Relaxed structures from a DFT study of Cl substituting for Al at the coincidence interface of RuAl(110) with Ti(0001)

They can include metastable forms and reference structures, such as a clean host or a free molecule. Learned potentials proposed many of the starting structures, and made any amorphous part.

A periodic cell (Al59ClRu60Ti72), relaxed in r2SCAN with the first 38 atoms held:
192
Lattice="8.9482 4.2182 0 -2.9827 12.6547 0 -0.1492 -0.9537 22.2344" pbc="T T T"
Ti 2.856 1.254 19.24
Ti 2.778 13.701 19.25
Ti -0.05 1.439 19.283
Ti -1.22 3.969 19.327
Ti 4.975 8.47 19.323
Ti 6.72 10.925 19.283
Ti 3.974 11.203 19.319
Ti 5.659 13.474 19.33
Ti 6.041 5.853 19.366
Ti 3.259 6.085 19.406
Ti 0.498 6.358 19.377
Ti 2.273 8.807 19.404
Ti -0.477 9.043 19.405
Ti 7.348 3.346 19.546
Ti 4.458 3.516 19.536
Ti 1.592 3.727 19.467
Ti 1.17 11.446 19.471
Ti -1.696 11.624 19.53
Ru 5.856 7.551 21.419
Ru 5.816 11.782 21.43
Ru -0.094 3.385 21.458
Ru 2.894 3.369 21.535
Ru -0.136 7.584 21.454
Ru 2.866 7.565 21.456
Ru -0.166 11.747 21.544
Ru 2.815 11.728 21.479
Ru -0.139 -0.886 21.566
Ru 5.859 3.344 21.566
Al 1.38 1.241 21.705
Al 4.337 1.221 21.696
Al -1.605 5.46 21.748
Al 4.301 13.88 21.736
Al 4.407 5.44 21.793
Al 7.379 5.45 21.752
Al 1.424 5.458 21.792
Al -1.681 9.682 21.786
Al 1.304 9.677 21.804
Al 4.324 9.673 21.759
Ru 0.039 2.198 1.52
Ru 3.006 2.187 1.502
Al 1.527 4.301 1.514
Al 4.504 4.295 1.532
Al 7.479 4.296 1.541
Ru 0.026 6.407 1.539
Ru 6.012 6.413 1.545
Al -1.483 8.512 1.496
Al 1.511 8.516 1.501
Al 4.507 8.518 1.493
Al 7.493 8.521 1.489
Ru 5.988 10.623 1.532
Al -1.477 12.734 1.534
Al 1.503 12.729 1.517
Al 4.482 12.727 1.492
Ru 2.99 14.831 1.512
Ru 5.963 14.833 1.538
Ru 3.024 6.409 1.559
Ru 0.001 10.62 1.562
Ru 3.001 10.622 1.553
Ru 0.024 0.077 3.624
Al 1.525 2.189 3.643
Al 4.489 2.183 3.638
Ru 0.03 4.298 3.614
Ru 3.015 4.298 3.63
Ru 5.985 4.294 3.627
Ru 0.018 8.51 3.613
Ru 3.007 8.515 3.61
Ru 5.997 8.518 3.61
Ru 0.016 12.728 3.628
Ru 3.002 12.729 3.618
Ru 5.98 12.729 3.613
Al -1.467 6.406 3.664
Al 1.517 6.406 3.666
Al 4.51 6.409 3.667
Al 7.492 6.407 3.654
Al -1.48 10.618 3.667
Al 1.507 10.62 3.674
Al 4.498 10.621 3.67
Al 4.486 14.84 3.65
Ru 0.031 2.195 5.746
Al 1.525 4.304 5.719
Al 7.476 4.3 5.71
Al -1.475 8.516 5.723
Al 1.518 8.52 5.717
Al 4.503 8.522 5.71
Al 7.499 8.524 5.713
Al -1.493 12.736 5.739
Al 1.508 12.731 5.717
Al 4.493 12.732 5.722
Ru 2.997 14.844 5.741
Ru 3.01 2.193 5.752
Al 4.519 4.304 5.755
Ru 0.03 6.415 5.771
Ru 3.014 6.411 5.763
Ru 5.997 6.415 5.755
Ru 0.013 10.623 5.775
Ru 3.002 10.627 5.776
Ru 5.994 10.629 5.774
Ru 5.986 14.843 5.754
Al 1.514 2.184 7.833
Al 4.502 2.208 7.841
Ru 0.058 4.319 7.845
Al 7.504 6.425 7.841
Ru 0.022 8.522 7.848
Ru 3.018 8.519 7.838
Ru 6.014 8.525 7.819
Ru 0.006 12.731 7.83
Ru 2.981 12.736 7.841
Al 4.48 14.825 7.822
Ru -0.028 0.082 7.857
Ru 3.009 4.308 7.858
Ru 6.031 4.31 7.877
Al -1.457 6.416 7.886
Al 1.529 6.424 7.884
Al 4.508 6.406 7.859
Al -1.488 10.634 7.882
Al 1.506 10.621 7.891
Al 4.5 10.632 7.883
Ru 5.982 12.739 7.854
Al 4.578 8.491 9.813
Al 7.543 8.525 9.831
Al 1.456 12.737 9.832
Al 1.567 4.304 9.889
Al 4.473 4.323 9.898
Al -1.496 8.505 9.863
Al 1.532 8.518 9.859
Al -1.491 12.745 9.853
Al 4.436 12.731 9.854
Ru 3.007 2.182 10.043
Ru 6.048 6.436 10.048
Ru 2.979 14.826 10.048
Ru 0.049 2.241 10.051
Ru 3.035 6.469 10.125
Ru 5.947 14.816 10.085
Ru 0.044 6.411 10.184
Ru -0.009 10.621 10.19
Ru 2.996 10.61 10.16
Ru 5.991 10.602 10.165
Cl 7.442 3.933 10.704
Ti 1.516 2.178 12.048
Ti 4.396 1.997 12.087
Ti 7.587 6.642 12.097
Ti 4.708 6.718 12.081
Ti 6.356 9.163 12.21
Ti 3.601 9.378 12.21
Ti -1.857 10.024 12.236
Ti 2.63 12.099 12.21
Ti 0.214 4.742 12.271
Ti 1.905 6.991 12.302
Ti -0.84 7.288 12.331
Ti 0.907 9.723 12.307
Ti 5.381 11.825 12.255
Ti -0.157 12.331 12.251
Ti 4.272 14.394 12.287
Ti 0.031 -0.12 12.445
Ti 3.116 4.464 12.372
Ti 5.917 4.25 12.456
Ti 2.86 1.276 14.497
Ti 2.716 13.68 14.507
Ti 0.049 1.524 14.551
Ti 1.661 3.8 14.606
Ti -1.154 4.03 14.577
Ti 6.167 5.94 14.556
Ti 3.375 6.131 14.59
Ti 0.557 6.346 14.639
Ti 4.992 8.444 14.56
Ti 2.205 8.683 14.623
Ti -0.594 8.952 14.59
Ti 6.67 10.799 14.603
Ti 3.875 11.063 14.551
Ti 1.097 11.333 14.614
Ti 5.572 13.427 14.55
Ti 7.381 3.36 14.675
Ti 4.504 3.559 14.682
Ti -1.688 11.547 14.658
Ti 4.332 1.947 16.981
Ti 1.474 2.183 16.988
Ti 7.582 6.606 16.989
Ti 4.795 6.855 17.007
Ti -0.786 7.381 17.021
Ti 6.468 9.241 17.022
Ti 3.68 9.503 16.997
Ti 0.885 9.734 17.04
Ti -1.914 9.941 17.037
Ti 5.33 11.841 16.981
Ti 2.522 12.044 17.015
Ti 4.209 14.391 17.019
Ti -0.124 -0.19 17.106
Ti 5.975 4.257 17.122
Ti 3.137 4.494 17.122
Ti 0.332 4.752 17.079
Ti 2.01 7.122 17.064
Ti -0.287 12.253 17.066

A periodic cell (Al59ClRu60Ti72), relaxed in r2SCAN with the first 38 atoms held:
192
Lattice="8.9482 4.2182 0 -2.9827 12.6547 0 -0.1492 -0.9537 22.2344" pbc="T T T"
Ti 2.856 1.254 19.24
Ti 2.778 13.701 19.25
Ti -0.05 1.439 19.283
Ti -1.22 3.969 19.327
Ti 4.975 8.47 19.323
Ti 6.72 10.925 19.283
Ti 3.974 11.203 19.319
Ti 5.659 13.474 19.33
Ti 6.041 5.853 19.366
Ti 3.259 6.085 19.406
Ti 0.498 6.358 19.377
Ti 2.273 8.807 19.404
Ti -0.477 9.043 19.405
Ti 7.348 3.346 19.546
Ti 4.458 3.516 19.536
Ti 1.592 3.727 19.467
Ti 1.17 11.446 19.471
Ti -1.696 11.624 19.53
Ru 5.856 7.551 21.419
Ru 5.816 11.782 21.43
Ru -0.094 3.385 21.458
Ru 2.894 3.369 21.535
Ru -0.136 7.584 21.454
Ru 2.866 7.565 21.456
Ru -0.166 11.747 21.544
Ru 2.815 11.728 21.479
Ru -0.139 -0.886 21.566
Ru 5.859 3.344 21.566
Al 1.38 1.241 21.705
Al 4.337 1.221 21.696
Al -1.605 5.46 21.748
Al 4.301 13.88 21.736
Al 4.407 5.44 21.793
Al 7.379 5.45 21.752
Al 1.424 5.458 21.792
Al -1.681 9.682 21.786
Al 1.304 9.677 21.804
Al 4.324 9.673 21.759
Ru 0.045 2.204 1.521
Ru 3.012 2.194 1.503
Al 1.531 4.308 1.511
Al 4.514 4.302 1.536
Al 7.487 4.303 1.547
Ru 0.031 6.416 1.54
Ru 6.018 6.421 1.546
Al -1.478 8.519 1.502
Al 1.519 8.522 1.509
Al 4.514 8.526 1.498
Al 7.499 8.528 1.493
Ru 5.994 10.632 1.534
Al -1.47 12.74 1.541
Al 1.515 12.735 1.519
Al 4.49 12.733 1.496
Ru 2.997 14.838 1.514
Ru 5.969 14.839 1.541
Ru 3.03 6.418 1.559
Ru 0.009 10.627 1.565
Ru 3.008 10.63 1.555
Ru 0.036 0.087 3.633
Al 1.535 2.2 3.645
Al 4.502 2.199 3.637
Ru 0.044 4.314 3.615
Ru 3.021 4.312 3.623
Ru 6.001 4.307 3.632
Ru 0.029 8.527 3.622
Ru 3.023 8.535 3.621
Ru 6.01 8.539 3.615
Ru 0.039 12.741 3.632
Ru 3.019 12.742 3.631
Ru 5.993 12.743 3.625
Al -1.454 6.423 3.669
Al 1.531 6.425 3.665
Al 4.523 6.425 3.667
Al 7.505 6.421 3.658
Al -1.461 10.633 3.669
Al 1.526 10.635 3.683
Al 4.513 10.638 3.68
Al 4.499 14.852 3.656
Al 1.547 4.324 5.724
Al 4.513 4.323 5.733
Al 7.495 4.324 5.73
Al -1.459 8.54 5.745
Al 7.515 8.547 5.712
Al 1.536 8.55 5.719
Al 4.526 8.552 5.716
Al -1.454 12.753 5.73
Al 1.542 12.754 5.744
Ru 3.006 14.857 5.744
Ru 0.05 2.214 5.753
Ru 3.027 2.209 5.751
Ru 0.054 6.439 5.771
Ru 3.029 6.438 5.764
Ru 6.011 6.435 5.758
Ru 0.043 10.646 5.784
Ru 3.027 10.672 5.799
Ru 6.018 10.67 5.79
Al 4.518 12.76 5.757
Ru 6.015 14.851 5.756
Al 4.511 14.978 7.737
Al 1.548 2.219 7.84
Al 4.514 2.218 7.846
Ru 0.077 4.331 7.846
Al 7.517 6.427 7.842
Ru 3.027 8.539 7.832
Ru 6.048 8.535 7.828
Ru 0.055 12.757 7.845
Ru 0.052 0.106 7.865
Ru 3.04 4.333 7.87
Ru 5.996 4.335 7.871
Al -1.409 6.438 7.876
Al 1.551 6.435 7.89
Al 4.524 6.44 7.865
Ru 0.04 8.549 7.859
Al -1.454 10.649 7.883
Al 4.535 10.59 7.886
Al 1.541 10.657 7.909
Ru 3.09 12.769 7.991
Ru 5.969 12.759 7.987
Al 4.568 8.501 9.804
Al 7.603 8.487 9.845
Cl 4.505 13.121 9.813
Al 1.578 4.331 9.894
Al 7.479 4.348 9.884
Al 4.521 4.355 9.921
Al -1.343 8.523 9.929
Al 1.582 8.538 9.853
Al -1.475 12.784 9.859
Al 1.417 12.752 9.897
Ru 0.067 2.212 10.056
Ru 3.014 2.227 10.064
Ru 3.074 6.473 10.135
Ru 6.05 6.458 10.072
Ru 2.992 14.874 10.091
Ru 0.106 6.437 10.203
Ru 6.131 10.499 10.157
Ru 3.021 10.596 10.194
Ru 0.013 10.671 10.202
Ru 6.005 14.859 10.174
Ti 5.174 11.86 11.776
Ti 4.368 1.98 12.091
Ti 1.484 2.179 12.094
Ti 7.55 6.54 12.094
Ti 4.674 6.702 12.141
Ti 6.272 9.094 12.209
Ti 3.52 9.291 12.195
Ti -0.072 -0.164 12.297
Ti 0.162 4.698 12.299
Ti 1.829 6.934 12.283
Ti 0.799 9.619 12.278
Ti -1.911 9.961 12.339
Ti 2.43 11.979 12.335
Ti -0.244 12.303 12.277
Ti 4.183 14.434 12.303
Ti 5.999 4.251 12.367
Ti 3.069 4.463 12.377
Ti -0.967 7.229 12.361
Ti 2.848 1.258 14.508
Ti 0.005 1.472 14.522
Ti 6.558 10.789 14.55
Ti 3.863 11.024 14.494
Ti 5.479 13.315 14.465
Ti 2.658 13.663 14.533
Ti 7.371 3.333 14.647
Ti 4.504 3.546 14.617
Ti 1.625 3.781 14.619
Ti 6.125 5.906 14.557
Ti 3.312 6.117 14.606
Ti 0.487 6.322 14.642
Ti 7.752 8.238 14.576
Ti 4.941 8.397 14.603
Ti 2.151 8.679 14.607
Ti -0.628 8.912 14.645
Ti 0.995 11.259 14.631
Ti -1.789 11.565 14.663
Ti 5.309 11.828 16.936
Ti 4.316 1.949 16.988
Ti 1.451 2.163 16.987
Ti 7.565 6.606 16.98
Ti 4.775 6.841 17.024
Ti -0.821 7.359 17.03
Ti 6.454 9.246 17.011
Ti 3.656 9.497 16.989
Ti -1.944 9.933 17.035
Ti 2.5 12.027 17.018
Ti 4.205 14.382 17.016
Ti -0.153 -0.19 17.101
Ti 5.961 4.236 17.109
Ti 3.132 4.48 17.114
Ti 0.327 4.742 17.085
Ti 1.988 7.118 17.052
Ti 0.862 9.713 17.055
Ti -0.306 12.242 17.06

A periodic cell (Al59ClRu60Ti72), relaxed in r2SCAN with the first 38 atoms held:
192
Lattice="8.9482 4.2182 0 -2.9827 12.6547 0 -0.1492 -0.9537 22.2344" pbc="T T T"
Ti 2.856 1.254 19.24
Ti 2.778 13.701 19.25
Ti -0.05 1.439 19.283
Ti -1.22 3.969 19.327
Ti 4.975 8.47 19.323
Ti 6.72 10.925 19.283
Ti 3.974 11.203 19.319
Ti 5.659 13.474 19.33
Ti 6.041 5.853 19.366
Ti 3.259 6.085 19.406
Ti 0.498 6.358 19.377
Ti 2.273 8.807 19.404
Ti -0.477 9.043 19.405
Ti 7.348 3.346 19.546
Ti 4.458 3.516 19.536
Ti 1.592 3.727 19.467
Ti 1.17 11.446 19.471
Ti -1.696 11.624 19.53
Ru 5.856 7.551 21.419
Ru 5.816 11.782 21.43
Ru -0.094 3.385 21.458
Ru 2.894 3.369 21.535
Ru -0.136 7.584 21.454
Ru 2.866 7.565 21.456
Ru -0.166 11.747 21.544
Ru 2.815 11.728 21.479
Ru -0.139 -0.886 21.566
Ru 5.859 3.344 21.566
Al 1.38 1.241 21.705
Al 4.337 1.221 21.696
Al -1.605 5.46 21.748
Al 4.301 13.88 21.736
Al 4.407 5.44 21.793
Al 7.379 5.45 21.752
Al 1.424 5.458 21.792
Al -1.681 9.682 21.786
Al 1.304 9.677 21.804
Al 4.324 9.673 21.759
Ru 0.04 2.201 1.52
Ru 3.009 2.193 1.502
Al 1.529 4.304 1.509
Al 4.511 4.298 1.532
Al 7.479 4.299 1.547
Ru 0.029 6.412 1.536
Ru 6.016 6.418 1.544
Al -1.48 8.516 1.496
Al 1.517 8.52 1.503
Al 4.511 8.523 1.496
Al 7.496 8.525 1.486
Ru 5.991 10.628 1.53
Al -1.476 12.738 1.537
Al 1.507 12.734 1.513
Al 4.486 12.731 1.491
Ru 2.993 14.836 1.514
Ru 5.965 14.838 1.541
Ru 3.028 6.413 1.557
Ru 0.003 10.625 1.563
Ru 3.004 10.627 1.552
Ru 0.025 0.089 3.63
Al 1.528 2.2 3.641
Al 4.498 2.196 3.644
Ru 0.033 4.31 3.61
Ru 3.022 4.308 3.623
Ru 5.989 4.304 3.638
Ru 0.026 8.522 3.613
Ru 3.016 8.525 3.614
Ru 6.008 8.531 3.612
Ru 0.025 12.742 3.624
Ru 3.008 12.74 3.614
Ru 5.987 12.741 3.612
Al -1.462 6.418 3.656
Al 1.523 6.418 3.658
Al 4.521 6.421 3.66
Al 7.497 6.417 3.655
Al -1.477 10.632 3.671
Al 1.515 10.631 3.675
Al 4.506 10.632 3.667
Al 4.491 14.851 3.657
Ru 0.038 2.208 5.746
Ru 3.012 2.208 5.75
Al 1.537 4.318 5.702
Al 7.484 4.315 5.733
Ru 3.028 6.43 5.747
Al -1.456 8.536 5.72
Al 1.525 8.54 5.721
Al 4.519 8.541 5.71
Al 7.523 8.534 5.728
Al -1.473 12.748 5.724
Al 1.516 12.75 5.714
Al 4.499 12.751 5.715
Al 4.489 4.316 5.767
Ru 0.035 6.426 5.752
Ru 6.003 6.428 5.757
Ru 0.025 10.64 5.776
Ru 3.017 10.641 5.773
Ru 6.008 10.646 5.768
Ru 3.007 14.866 5.755
Ru 5.99 14.857 5.767
Al 1.517 2.19 7.843
Al 4.498 2.224 7.841
Al 4.518 6.419 7.847
Al 7.51 6.437 7.833
Al 1.548 6.466 7.822
Ru 3.045 8.545 7.839
Ru 6.034 8.545 7.817
Ru 0.012 12.747 7.831
Ru 2.995 12.756 7.831
Ru 5.997 12.756 7.837
Ru 0.014 0.081 7.86
Ru 0.115 4.322 7.853
Ru 2.973 4.322 7.896
Ru 6.011 4.32 7.874
Al -1.429 6.425 7.873
Ru 0.036 8.543 7.856
Al -1.467 10.641 7.891
Al 1.522 10.643 7.886
Al 4.518 10.654 7.879
Al 4.497 14.855 7.868
Al 7.56 8.54 9.838
Al 4.593 8.56 9.813
Al 1.452 12.795 9.824
Al 4.466 12.75 9.828
Al 4.553 4.333 9.915
Al 7.48 4.322 9.916
Al -1.461 8.55 9.857
Al 1.573 8.569 9.86
Al -1.503 12.751 9.861
Ru 0.034 2.189 10.04
Ru 2.99 2.217 10.031
Ru 0.086 6.486 10.071
Ru 3.08 6.514 10.051
Ru 6.036 6.473 10.054
Ru 2.996 14.834 10.084
Ru 6.037 10.638 10.155
Ru 0.029 10.671 10.197
Ru 3.017 10.665 10.163
Ru 5.972 14.827 10.168
Cl 1.605 4.839 10.779
Ti 1.496 2.114 12.041
Ti 4.393 2.03 12.056
Ti 7.545 6.559 12.072
Ti 4.67 6.73 12.095
Ti 6.294 9.119 12.213
Ti 3.549 9.363 12.207
Ti 2.594 12.098 12.211
Ti -0.184 12.321 12.237
Ti 4.274 14.459 12.167
Ti -0.031 -0.14 12.315
Ti 1.853 7.005 12.329
Ti -0.89 7.187 12.264
Ti 0.865 9.696 12.291
Ti -1.874 9.971 12.296
Ti 5.34 11.797 12.259
Ti 5.986 4.282 12.376
Ti 3.178 4.436 12.476
Ti 0.099 4.614 12.49
Ti 2.878 1.27 14.488
Ti 0.029 1.512 14.502
Ti 5.525 13.418 14.544
Ti 2.72 13.676 14.508
Ti 7.396 3.362 14.636
Ti 6.137 5.915 14.554
Ti 3.335 6.131 14.607
Ti 4.946 8.448 14.585
Ti 2.177 8.679 14.627
Ti -0.621 8.895 14.575
Ti 6.654 10.778 14.578
Ti 3.842 11.042 14.557
Ti 1.055 11.319 14.61
Ti -1.714 11.556 14.625
Ti 4.559 3.553 14.692
Ti 1.673 3.763 14.653
Ti 0.511 6.335 14.653
Ti 7.712 8.205 14.666
Ti 4.318 1.939 16.975
Ti 1.459 2.163 16.99
Ti 7.575 6.584 16.993
Ti 4.793 6.851 17.004
Ti -0.801 7.372 17.013
Ti 6.451 9.244 17.032
Ti 3.664 9.495 17.011
Ti 0.87 9.725 17.037
Ti -1.922 9.939 17.034
Ti 5.319 11.838 16.975
Ti 2.509 12.042 17.011
Ti 4.193 14.388 16.999
Ti -0.135 -0.202 17.094
Ti 5.974 4.241 17.127
Ti 3.143 4.488 17.131
Ti 0.329 4.748 17.104
Ti 2 7.115 17.066
Ti -0.299 12.248 17.062

A periodic cell (Al59ClRu60Ti72), relaxed in r2SCAN with the first 38 atoms held:
192
Lattice="8.9482 4.2182 0 -2.9827 12.6547 0 -0.1492 -0.9537 22.2344" pbc="T T T"
Ti 2.856 1.254 19.24
Ti 2.778 13.701 19.25
Ti -0.05 1.439 19.283
Ti -1.22 3.969 19.327
Ti 4.975 8.47 19.323
Ti 6.72 10.925 19.283
Ti 3.974 11.203 19.319
Ti 5.659 13.474 19.33
Ti 6.041 5.853 19.366
Ti 3.259 6.085 19.406
Ti 0.498 6.358 19.377
Ti 2.273 8.807 19.404
Ti -0.477 9.043 19.405
Ti 7.348 3.346 19.546
Ti 4.458 3.516 19.536
Ti 1.592 3.727 19.467
Ti 1.17 11.446 19.471
Ti -1.696 11.624 19.53
Ru 5.856 7.551 21.419
Ru 5.816 11.782 21.43
Ru -0.094 3.385 21.458
Ru 2.894 3.369 21.535
Ru -0.136 7.584 21.454
Ru 2.866 7.565 21.456
Ru -0.166 11.747 21.544
Ru 2.815 11.728 21.479
Ru -0.139 -0.886 21.566
Ru 5.859 3.344 21.566
Al 1.38 1.241 21.705
Al 4.337 1.221 21.696
Al -1.605 5.46 21.748
Al 4.301 13.88 21.736
Al 4.407 5.44 21.793
Al 7.379 5.45 21.752
Al 1.424 5.458 21.792
Al -1.681 9.682 21.786
Al 1.304 9.677 21.804
Al 4.324 9.673 21.759
Ru 0.038 2.191 1.522
Ru 3.007 2.181 1.505
Al 1.526 4.295 1.51
Al 4.509 4.289 1.537
Al 7.479 4.29 1.545
Ru 0.027 6.402 1.539
Ru 6.012 6.408 1.548
Al -1.482 8.507 1.498
Al 1.512 8.511 1.507
Al 4.506 8.514 1.495
Al 7.494 8.516 1.491
Ru 5.989 10.619 1.532
Al -1.474 12.729 1.545
Al 1.504 12.724 1.515
Al 4.483 12.722 1.496
Ru 2.991 14.826 1.515
Ru 5.963 14.828 1.543
Ru 3.025 6.403 1.56
Ru 0.001 10.614 1.563
Ru 3.001 10.617 1.551
Ru 0.018 0.066 3.633
Al 1.526 2.176 3.648
Al 4.497 2.177 3.649
Ru 0.034 4.29 3.613
Ru 3.013 4.287 3.625
Ru 5.991 4.284 3.638
Ru 0.017 8.503 3.62
Ru 3.01 8.51 3.618
Ru 5.996 8.513 3.61
Ru 0.031 12.72 3.638
Ru 2.998 12.718 3.624
Ru 5.985 12.721 3.618
Al -1.461 6.397 3.661
Al 1.521 6.4 3.667
Al 4.51 6.399 3.671
Al 7.491 6.399 3.661
Al -1.476 10.613 3.67
Al 1.508 10.61 3.674
Al 4.497 10.614 3.665
Al 4.482 14.828 3.659
Al 1.536 4.289 5.721
Al 4.504 4.287 5.742
Al 7.475 4.287 5.747
Al -1.473 8.507 5.742
Al 1.514 8.508 5.725
Al 4.504 8.509 5.719
Al 7.495 8.51 5.706
Al -1.484 12.723 5.72
Al 4.483 12.721 5.718
Ru 0.029 2.182 5.753
Ru 3.015 2.172 5.757
Ru 0.035 6.403 5.772
Ru 3.014 6.404 5.771
Ru 5.995 6.397 5.765
Ru 0.021 10.617 5.779
Ru 3.005 10.615 5.772
Ru 6 10.62 5.759
Al 1.544 12.721 5.764
Ru 3.004 14.829 5.766
Ru 5.988 14.826 5.758
Al 1.518 2.182 7.837
Ru 0.053 4.293 7.829
Ru 3.002 8.505 7.85
Ru 6.023 8.495 7.82
Ru -0.012 12.709 7.828
Ru 5.959 12.722 7.833
Al 4.513 14.853 7.849
Ru 0.02 0.068 7.865
Al 4.497 2.158 7.855
Ru 3.026 4.291 7.87
Ru 5.982 4.276 7.895
Al -1.449 6.402 7.871
Al 1.538 6.399 7.891
Al 4.506 6.395 7.873
Al 7.491 6.385 7.85
Ru 0.025 8.506 7.867
Al -1.49 10.594 7.889
Al 1.512 10.617 7.882
Al 4.525 10.577 7.851
Ru 3.065 12.72 7.921
Al 4.542 8.472 9.801
Al 7.569 8.477 9.826
Al 1.557 4.293 9.871
Al 4.514 4.298 9.93
Al 7.458 4.304 9.914
Al -1.527 8.484 9.855
Al 1.543 8.502 9.88
Al -1.516 12.709 9.883
Al 1.304 12.713 9.856
Ru 0.045 2.187 10.059
Ru 2.978 2.19 10.051
Ru 6.03 6.437 10.087
Ru 6.049 10.494 10.146
Ru 3.035 10.612 10.066
Ru 2.998 14.803 10.059
Ru 0.061 6.387 10.179
Ru 3.047 6.428 10.164
Ru -0.011 10.574 10.181
Ru 5.958 14.856 10.15
Cl 3.942 12.719 10.493
Ti 4.368 2.063 12.079
Ti 1.492 2.218 12.092
Ti 7.569 6.583 12.102
Ti 5.455 11.903 12.126
Ti 4.714 6.765 12.175
Ti 6.36 9.182 12.196
Ti 3.628 9.43 12.194
Ti -1.83 10.03 12.249
Ti -0.059 -0.11 12.326
Ti 0.221 4.747 12.267
Ti 1.933 7.038 12.328
Ti -0.801 7.323 12.305
Ti 0.924 9.781 12.307
Ti 2.505 12.129 12.338
Ti -0.192 12.382 12.31
Ti 4.278 14.524 12.293
Ti 6.003 4.297 12.387
Ti 3.077 4.527 12.362
Ti 2.889 1.32 14.509
Ti 0.053 1.524 14.528
Ti 6.658 10.846 14.544
Ti 3.908 11.104 14.48
Ti 5.559 13.437 14.515
Ti 2.704 13.749 14.512
Ti 4.522 3.61 14.634
Ti 1.668 3.829 14.618
Ti -1.143 4.053 14.576
Ti 6.172 5.96 14.569
Ti 3.364 6.161 14.623
Ti 0.55 6.372 14.641
Ti 4.992 8.467 14.571
Ti 2.212 8.736 14.613
Ti -0.578 8.98 14.593
Ti 1.064 11.337 14.646
Ti -1.738 11.591 14.635
Ti 7.39 3.404 14.668
Ti 4.328 1.97 16.984
Ti 1.465 2.191 16.991
Ti 7.584 6.621 16.985
Ti 4.793 6.873 17.025
Ti -0.797 7.39 17.015
Ti 6.471 9.256 17.007
Ti 3.676 9.523 16.987
Ti -1.921 9.956 17.03
Ti 5.327 11.851 16.96
Ti 2.519 12.056 17.014
Ti 4.21 14.405 17.015
Ti -0.136 -0.178 17.101
Ti 5.966 4.262 17.118
Ti 3.141 4.502 17.118
Ti 0.336 4.766 17.078
Ti 2.005 7.141 17.064
Ti 0.878 9.737 17.053
Ti -0.299 12.264 17.064
